Relaxed structures: Fm-3m KF(100) on Pm-3m BaSnO3(100)

5 cells of KF(100) on 4 of BaSnO3(100), with [031] along [010]; the film is strained by −1.2% and −1.2% in the plane and +0.7% along its normal. The learned potential PET-MAD placed the film on the substrate, for up to three pairs of terminations. DFT then relaxed up to 6 Å on each side of the interface, with the rest of the substrate held and the rest of the film rigid, and the same atoms of each slab alone.

The interface (20 Ba, 35 F, 35 K, 60 O and 20 Sn atoms), relaxed in r2SCAN+rVV10:
170
Lattice="8.2465 0 0 0 8.2465 0 0 0 50.4" pbc="T T F"
O 2.059 2.06 6.626
O 6.182 2.06 6.626
O 2.059 6.183 6.626
O 6.182 6.183 6.626
Ba 0.001 4.122 6.75
Ba 4.125 4.122 6.75
Ba 0.001 8.245 6.75
Ba 4.125 8.245 6.75
O 0 2.06 8.687
Sn 2.061 2.059 8.665
O 4.123 2.06 8.687
Sn 6.184 2.059 8.665
O 2.062 4.122 8.687
O 6.185 4.122 8.687
O 0 6.183 8.687
Sn 2.061 6.183 8.665
O 4.123 6.183 8.687
Sn 6.184 6.183 8.665
O 2.062 8.245 8.687
O 6.185 8.245 8.687
O 2.061 2.062 10.736
O 6.184 2.062 10.736
O 2.061 6.185 10.736
O 6.184 6.185 10.736
Ba 4.121 4.12 10.765
Ba 8.244 4.12 10.765
Ba 4.121 8.244 10.765
Ba 8.244 8.244 10.765
O 2.062 0 12.799
O 6.185 0 12.799
O 0 2.062 12.799
Sn 2.062 2.062 12.799
O 4.123 2.062 12.799
Sn 6.185 2.062 12.799
O 2.062 4.123 12.799
O 6.185 4.123 12.799
O 0 6.185 12.799
Sn 2.062 6.185 12.799
O 4.123 6.185 12.799
Sn 6.185 6.185 12.799
Ba 0 0 14.861
Ba 4.123 0 14.861
O 2.062 2.062 14.861
O 6.185 2.062 14.861
Ba 0 4.123 14.861
Ba 4.123 4.123 14.861
O 2.062 6.185 14.861
O 6.185 6.185 14.861
O 2.062 0 16.922
O 6.185 0 16.922
O 0 2.062 16.922
Sn 2.062 2.062 16.922
O 4.123 2.062 16.922
Sn 6.185 2.062 16.922
O 2.062 4.123 16.922
O 6.185 4.123 16.922
O 0 6.185 16.922
Sn 2.062 6.185 16.922
O 4.123 6.185 16.922
Sn 6.185 6.185 16.922
Ba 0 0 18.984
Ba 4.123 0 18.984
O 2.062 2.062 18.984
O 6.185 2.062 18.984
Ba 0 4.123 18.984
Ba 4.123 4.123 18.984
O 2.062 6.185 18.984
O 6.185 6.185 18.984
O 2.051 0 21.015
O 0.002 2.073 21.037
Sn 2.064 2.055 21.038
O 4.126 2.054 21.048
Sn 6.186 2.054 21.038
Sn 2.066 6.193 21.044
O 4.121 6.19 21.024
Sn 6.179 6.187 21.038
O 6.196 8.243 21.025
O 2.068 4.126 21.074
O 6.179 4.121 21.06
O 0 6.172 21.069
O 2.068 1.985 23.094
O 6.199 1.989 23.094
Ba 0.001 4.112 23.093
Ba 4.12 4.122 23.118
O 6.125 6.235 23.097
O 2.109 6.283 23.111
Ba 0.002 8.243 23.137
Ba 4.125 0.009 23.154
O 2.023 4.143 25.017
O 0.018 2.026 25.116
Sn 6.206 2.04 25.129
Sn 2.07 2.077 25.128
O 4.136 2.131 25.107
O 6.217 4.107 25.053
Sn 2.042 6.191 25.148
Sn 6.181 6.151 25.123
O 8.23 6.192 25.103
O 4.118 6.068 25.306
O 6.137 8.216 25.29
O 2.114 0.008 25.357
K 0.011 4.178 26.971
F 6.445 2.362 27.214
F 1.972 2.545 27.221
K 4.269 3.68 27.171
F 6.301 5.869 27.314
F 1.845 6.041 27.295
K 6.874 0.044 27.761
K 4.124 6.826 27.778
K 1.832 0.323 27.976
F 4.286 0.913 28.263
K 2.42 3.638 30.212
F 3.347 6.243 30.329
F 1.495 1.154 30.44
K 7.277 2.148 30.363
K 5.825 5.404 30.413
F 6.677 7.851 30.399
F 0.001 4.499 30.476
K 0.85 6.878 30.543
K 4.151 0.563 30.613
F 4.885 3.075 30.581
F 4.099 0.424 33.11
K 1.626 1.249 33.11
F 7.398 2.074 33.11
K 4.924 2.898 33.11
F 2.45 3.723 33.11
K 8.223 4.548 33.11
F 5.749 5.372 33.11
K 3.275 6.197 33.11
F 0.801 7.022 33.11
K 6.574 7.846 33.11
K 4.099 0.424 35.765
F 1.626 1.249 35.765
K 7.398 2.074 35.765
F 4.924 2.898 35.765
K 2.45 3.723 35.765
F 8.223 4.548 35.765
K 5.749 5.372 35.765
F 3.275 6.197 35.765
K 0.801 7.022 35.765
F 6.574 7.846 35.765
F 4.099 0.424 38.421
K 1.626 1.249 38.421
F 7.398 2.074 38.421
K 4.924 2.898 38.421
F 2.45 3.723 38.421
K 8.223 4.548 38.421
F 5.749 5.372 38.421
K 3.275 6.197 38.421
F 0.801 7.022 38.421
K 6.574 7.846 38.421
K 4.108 0.432 41.078
F 1.629 1.255 41.088
K 7.407 2.081 41.078
F 4.927 2.904 41.088
K 2.459 3.731 41.078
F 8.226 4.553 41.088
K 5.758 5.38 41.078
F 3.278 6.202 41.088
K 0.81 7.029 41.078
F 6.576 7.852 41.088
F 4.098 0.424 43.714
K 1.625 1.249 43.737
F 7.396 2.074 43.714
K 4.924 2.899 43.737
F 2.449 3.723 43.714
K 8.223 4.548 43.737
F 5.747 5.372 43.714
K 3.275 6.197 43.737
F 0.799 7.022 43.714
K 6.573 7.847 43.737

The strained slab of Fm-3m KF(100) alone (35 F and 35 K atoms), relaxed in r2SCAN+rVV10:
70
Lattice="8.2465 0 0 0 8.2465 0 0 0 30.24" pbc="T T F"
K 1.622 1.265 7.145
K 8.215 4.561 7.15
K 3.263 6.217 7.149
K 6.565 7.862 7.145
F 4.088 0.44 7.17
F 7.39 2.088 7.17
K 4.919 2.912 7.152
F 2.442 3.739 7.171
F 5.739 5.386 7.169
F 0.788 7.037 7.169
K 4.097 0.437 9.816
F 1.62 1.262 9.802
K 7.394 2.084 9.816
F 4.918 2.911 9.807
K 2.447 3.735 9.816
F 8.216 4.56 9.804
K 5.743 5.384 9.814
F 3.267 6.211 9.805
K 0.794 7.035 9.813
F 6.566 7.86 9.803
F 4.096 0.434 12.468
K 1.623 1.259 12.468
F 7.395 2.084 12.468
K 4.921 2.908 12.468
F 2.447 3.733 12.468
K 8.22 4.558 12.468
F 5.746 5.382 12.468
K 3.272 6.207 12.468
F 0.798 7.032 12.468
K 6.571 7.856 12.468
K 4.096 0.434 15.124
F 1.623 1.259 15.124
K 7.395 2.084 15.124
F 4.921 2.908 15.124
K 2.447 3.733 15.124
F 8.22 4.558 15.124
K 5.746 5.382 15.124
F 3.272 6.207 15.124
K 0.798 7.032 15.124
F 6.571 7.856 15.124
F 4.096 0.434 17.779
K 1.623 1.259 17.779
F 7.395 2.084 17.779
K 4.921 2.908 17.779
F 2.447 3.733 17.779
K 8.22 4.558 17.779
F 5.746 5.382 17.779
K 3.272 6.207 17.779
F 0.798 7.032 17.779
K 6.571 7.856 17.779
K 4.105 0.442 20.436
F 1.626 1.265 20.447
K 7.404 2.091 20.436
F 4.924 2.914 20.447
K 2.456 3.741 20.436
F 8.223 4.563 20.447
K 5.755 5.39 20.436
F 3.275 6.213 20.447
K 0.807 7.039 20.436
F 6.573 7.862 20.447
F 4.095 0.434 23.072
K 1.622 1.26 23.095
F 7.394 2.084 23.072
K 4.921 2.909 23.095
F 2.446 3.733 23.072
K 8.22 4.558 23.095
F 5.744 5.382 23.072
K 3.272 6.208 23.095
F 0.796 7.032 23.072
K 6.57 7.857 23.095

The interface (20 Ba, 35 F, 35 K, 60 O and 20 Sn atoms), relaxed in r2SCAN+rVV10:
170
Lattice="8.2465 0 0 0 8.2465 0 0 0 50.4" pbc="T T F"
Sn 2.06 2.06 6.595
O 4.122 2.059 6.576
Sn 6.183 2.06 6.595
O 8.245 2.059 6.576
O 2.064 4.122 6.576
O 6.187 4.122 6.576
Sn 2.06 6.184 6.595
O 4.122 6.182 6.576
Sn 6.183 6.184 6.595
O 8.245 6.182 6.576
O 2.064 8.245 6.576
O 6.187 8.245 6.576
O 2.062 2.061 8.621
O 6.185 2.061 8.621
Ba 4.122 4.12 8.567
Ba 8.245 4.12 8.567
O 2.062 6.184 8.621
O 6.185 6.184 8.621
Ba 4.122 8.243 8.567
Ba 8.245 8.243 8.567
O 0.001 2.061 10.677
Sn 2.062 2.06 10.682
O 4.124 2.061 10.677
Sn 6.186 2.06 10.682
O 2.064 4.122 10.677
O 6.187 4.122 10.677
O 0.001 6.184 10.677
Sn 2.062 6.183 10.682
O 4.124 6.184 10.677
Sn 6.186 6.183 10.682
O 2.064 8.245 10.677
O 6.187 8.245 10.677
Ba 0 0 12.737
Ba 4.123 0 12.737
O 2.062 2.062 12.737
O 6.185 2.062 12.737
Ba 0 4.123 12.737
Ba 4.123 4.123 12.737
O 2.062 6.185 12.737
O 6.185 6.185 12.737
O 2.062 0 14.799
O 6.185 0 14.799
O 0 2.062 14.799
Sn 2.062 2.062 14.799
O 4.123 2.062 14.799
Sn 6.185 2.062 14.799
O 2.062 4.123 14.799
O 6.185 4.123 14.799
O 0 6.185 14.799
Sn 2.062 6.185 14.799
O 4.123 6.185 14.799
Sn 6.185 6.185 14.799
Ba 0 0 16.86
Ba 4.123 0 16.86
O 2.062 2.062 16.86
O 6.185 2.062 16.86
Ba 0 4.123 16.86
Ba 4.123 4.123 16.86
O 2.062 6.185 16.86
O 6.185 6.185 16.86
O 2.062 0 18.922
O 6.185 0 18.922
O 0 2.062 18.922
Sn 2.062 2.062 18.922
O 4.123 2.062 18.922
Sn 6.185 2.062 18.922
O 2.062 4.123 18.922
O 6.185 4.123 18.922
O 0 6.185 18.922
Sn 2.062 6.185 18.922
O 4.123 6.185 18.922
Sn 6.185 6.185 18.922
O 2.059 2.061 20.978
O 6.186 2.065 20.979
Ba 4.13 4.127 20.964
Ba 8.243 4.13 20.964
O 2.062 6.184 20.979
O 6.187 6.184 20.984
Ba 4.127 8.24 20.964
Ba 8.241 8.243 20.964
O 2.074 0 23.029
O 6.173 0.007 23.018
O 0.001 2.049 23.034
Sn 2.062 2.059 23.043
O 4.12 2.075 23.025
O 2.047 4.119 23.031
O 6.201 4.12 23.027
O 0.007 6.197 23.026
O 4.12 6.17 23.02
Sn 6.183 2.062 23.059
Sn 2.063 6.183 23.059
Sn 6.186 6.187 23.07
Ba 4.19 0.103 24.968
Ba 8.181 4.01 24.969
Ba 4.016 4.184 24.969
Ba 0.11 8.177 24.969
O 2.063 2.057 25.083
O 6.175 2.067 25.108
O 2.069 6.182 25.108
O 6.186 6.201 25.095
K 2.058 1.99 27.723
F 4.409 0.962 27.767
F 7.963 2.994 27.785
F 3.073 4.334 27.767
F 1.041 7.886 27.787
K 6.832 0.355 27.931
K 5.521 3.513 27.902
K 0.483 5.445 27.94
K 3.63 6.763 27.897
F 6.175 6.063 28.172
F 6.978 0.365 30.52
K 4.487 1.103 30.508
F 2.063 1.971 30.52
K 7.879 2.826 30.502
F 5.386 3.55 30.518
K 2.926 4.397 30.5
F 0.469 5.296 30.527
F 3.653 6.889 30.512
K 1.202 7.79 30.511
K 6.178 6.078 30.625
K 7.011 0.315 33.181
F 4.537 1.139 33.181
K 2.063 1.964 33.181
F 7.836 2.789 33.181
K 5.362 3.613 33.181
F 2.888 4.438 33.181
K 0.414 5.263 33.181
F 6.186 6.087 33.181
K 3.712 6.912 33.181
F 1.238 7.737 33.181
F 7.011 0.315 35.837
K 4.537 1.139 35.837
F 2.063 1.964 35.837
K 7.836 2.789 35.837
F 5.362 3.613 35.837
K 2.888 4.438 35.837
F 0.414 5.263 35.837
K 6.186 6.087 35.837
F 3.712 6.912 35.837
K 1.238 7.737 35.837
K 7.011 0.315 38.492
F 4.537 1.139 38.492
K 2.063 1.964 38.492
F 7.836 2.789 38.492
K 5.362 3.613 38.492
F 2.888 4.438 38.492
K 0.414 5.263 38.492
F 6.186 6.087 38.492
K 3.712 6.912 38.492
F 1.238 7.737 38.492
K 4.546 1.147 41.149
K 7.845 2.796 41.149
K 2.897 4.446 41.149
K 6.195 6.095 41.149
K 1.247 7.744 41.149
F 7.014 0.32 41.16
F 2.066 1.97 41.16
F 5.365 3.619 41.16
F 0.417 5.268 41.16
F 3.716 6.918 41.16
K 7.011 0.315 43.808
F 4.535 1.139 43.785
K 2.063 1.964 43.808
F 7.834 2.789 43.785
K 5.362 3.614 43.808
F 2.886 4.438 43.785
K 0.414 5.263 43.808
F 6.185 6.087 43.785
K 3.712 6.912 43.808
F 1.237 7.737 43.785
